Relaxed structures: P21/m ZrS3(001) on P4/nmm LiOH(001)

2 cells of ZrS3(001) on 3 of LiOH(001), with [010] along [100]; the film is strained by +2.2% and −3.6% in the plane and +1.1% along its normal. The learned potential PET-MAD placed the film on the substrate, for up to three pairs of terminations. DFT then relaxed up to 6 Å on each side of the interface, with the rest of the substrate held and the rest of the film rigid, and the same atoms of each slab alone.

The interface (30 H, 30 Li, 30 O, 36 S and 12 Zr atoms), relaxed in r2SCAN+rVV10:
138
Lattice="3.5046 0 0 0 10.5137 0 0 0 60.48" pbc="T T F"
H 3.504 1.744 7.306
H 3.504 5.248 7.306
H 3.504 8.753 7.306
O 0.003 1.748 8.262
O 0.003 5.253 8.262
O 0.003 8.757 8.262
Li 1.754 1.75 9.102
Li 0.002 3.501 9.103
Li 1.754 5.254 9.102
Li 0.002 7.006 9.103
Li 1.754 8.759 9.102
Li 0.002 10.51 9.103
O 1.756 3.502 9.945
O 1.756 7.006 9.945
O 1.756 10.511 9.945
H 1.742 3.493 10.905
H 1.742 6.997 10.905
H 1.742 10.502 10.905
H 3.496 1.746 11.382
H 3.496 5.251 11.382
H 3.496 8.755 11.382
O 0 1.752 12.342
O 0 5.257 12.342
O 0 8.761 12.342
Li 0 0 13.184
Li 1.752 1.752 13.184
Li 0 3.505 13.184
Li 1.752 5.257 13.184
Li 0 7.009 13.184
Li 1.752 8.761 13.184
O 1.752 0 14.026
O 1.752 3.505 14.026
O 1.752 7.009 14.026
H 1.752 0 14.99
H 1.752 3.505 14.99
H 1.752 7.009 14.99
H 0 1.752 15.464
H 0 5.257 15.464
H 0 8.761 15.464
O 0 1.752 16.428
O 0 5.257 16.428
O 0 8.761 16.428
Li 0 0 17.27
Li 1.752 1.752 17.27
Li 0 3.505 17.27
Li 1.752 5.257 17.27
Li 0 7.009 17.27
Li 1.752 8.761 17.27
O 1.752 0 18.113
O 1.752 3.505 18.113
O 1.752 7.009 18.113
H 1.752 0 19.076
H 1.752 3.505 19.076
H 1.752 7.009 19.076
H 0 1.752 19.551
H 0 5.257 19.551
H 0 8.761 19.551
O 0 1.752 20.515
O 0 5.257 20.515
O 0 8.761 20.515
Li 0 0 21.357
Li 1.752 1.752 21.357
Li 0 3.505 21.357
Li 1.752 5.257 21.357
Li 0 7.009 21.357
Li 1.752 8.761 21.357
O 1.752 0 22.199
O 1.752 3.505 22.199
O 1.752 7.009 22.199
H 1.75 3.508 23.159
H 1.75 7.007 23.16
H 1.75 10.506 23.159
H 0.001 1.759 23.559
H 0.001 8.688 23.649
H 0.001 5.304 23.673
O 0.003 1.753 24.52
O 0.003 5.273 24.633
O 0.003 8.731 24.609
Li 1.756 1.749 25.33
Li 0.003 0 25.375
Li 0.003 3.493 25.402
Li 1.756 5.257 25.488
Li 0.003 7.007 25.504
Li 1.756 8.751 25.46
O 1.756 0.018 26.205
O 1.756 3.47 26.231
O 1.756 7.013 26.33
H 1.754 0.126 27.156
H 1.755 3.349 27.181
H 1.754 7.032 27.288
S 0.007 8.863 29.148
S 0.006 0.424 29.178
S 0.006 3.588 29.186
S 0.006 5.66 29.159
Zr 1.759 4.637 30.779
Zr 1.759 9.886 30.772
S 1.759 2.005 31.621
S 1.759 7.263 31.615
S 0.007 4.636 32.673
S 0.007 9.888 32.668
Zr 0.007 2.005 33.515
Zr 0.007 7.262 33.515
S 1.765 0.969 35.123
S 1.753 3.042 35.126
S 1.765 6.226 35.123
S 1.753 8.299 35.126
S 0.005 1.606 38.213
S 0.009 4.791 38.195
S 0.005 6.863 38.213
S 0.009 10.047 38.195
Zr 1.759 0.565 39.815
Zr 1.759 5.822 39.815
S 1.759 3.195 40.668
S 1.759 8.452 40.668
S 0.007 0.567 41.711
S 0.007 5.824 41.711
Zr 0.007 3.196 42.564
Zr 0.007 8.453 42.564
S 1.765 2.161 44.172
S 1.753 4.233 44.175
S 1.765 7.418 44.172
S 1.753 9.49 44.175
S 0.009 0.725 47.244
S 0.009 5.982 47.244
S 0.005 2.798 47.262
S 0.005 8.055 47.262
Zr 1.759 1.756 48.864
Zr 1.759 7.013 48.864
S 1.759 4.384 49.723
S 1.759 9.641 49.723
S 0.006 1.756 50.753
S 0.006 7.013 50.753
Zr 0.006 4.386 51.616
Zr 0.006 9.643 51.616
S 1.753 0.165 53.23
S 1.762 3.351 53.235
S 1.753 5.422 53.23
S 1.762 8.608 53.235

The strained slab of P21/m ZrS3(001) alone (36 S and 12 Zr atoms), relaxed in r2SCAN+rVV10:
48
Lattice="3.5046 0 0 0 10.5137 0 0 0 38.4" pbc="T T F"
S 0.007 0.418 7.176
S 0.01 3.601 7.174
S 0.007 5.675 7.176
S 0.01 8.858 7.174
Zr 1.761 4.637 8.781
Zr 1.761 9.894 8.781
S 1.761 2.009 9.63
S 1.761 7.266 9.63
S 0.009 4.637 10.678
S 0.009 9.894 10.678
Zr 0.009 2.008 11.526
Zr 0.009 7.265 11.526
S 1.767 0.973 13.134
S 1.755 3.045 13.137
S 1.767 6.23 13.134
S 1.755 8.302 13.137
S 0.008 1.61 16.224
S 0.011 4.794 16.206
S 0.008 6.867 16.224
S 0.011 10.051 16.206
Zr 1.761 0.568 17.826
Zr 1.761 5.825 17.826
S 1.762 3.198 18.679
S 1.762 8.455 18.679
S 0.009 0.57 19.722
S 0.009 5.827 19.722
Zr 0.009 3.2 20.575
Zr 0.009 8.457 20.575
S 1.767 2.164 22.183
S 1.755 4.237 22.186
S 1.767 7.421 22.183
S 1.755 9.494 22.186
S 0.011 0.729 25.255
S 0.008 2.801 25.273
S 0.011 5.986 25.255
S 0.008 8.058 25.273
Zr 1.761 1.76 26.875
Zr 1.761 7.016 26.875
S 1.762 4.388 27.734
S 1.762 9.644 27.734
S 0.009 1.76 28.764
S 0.009 7.016 28.764
Zr 0.008 4.389 29.627
Zr 0.008 9.646 29.627
S 1.755 0.168 31.241
S 1.764 3.355 31.246
S 1.755 5.425 31.241
S 1.764 8.612 31.246
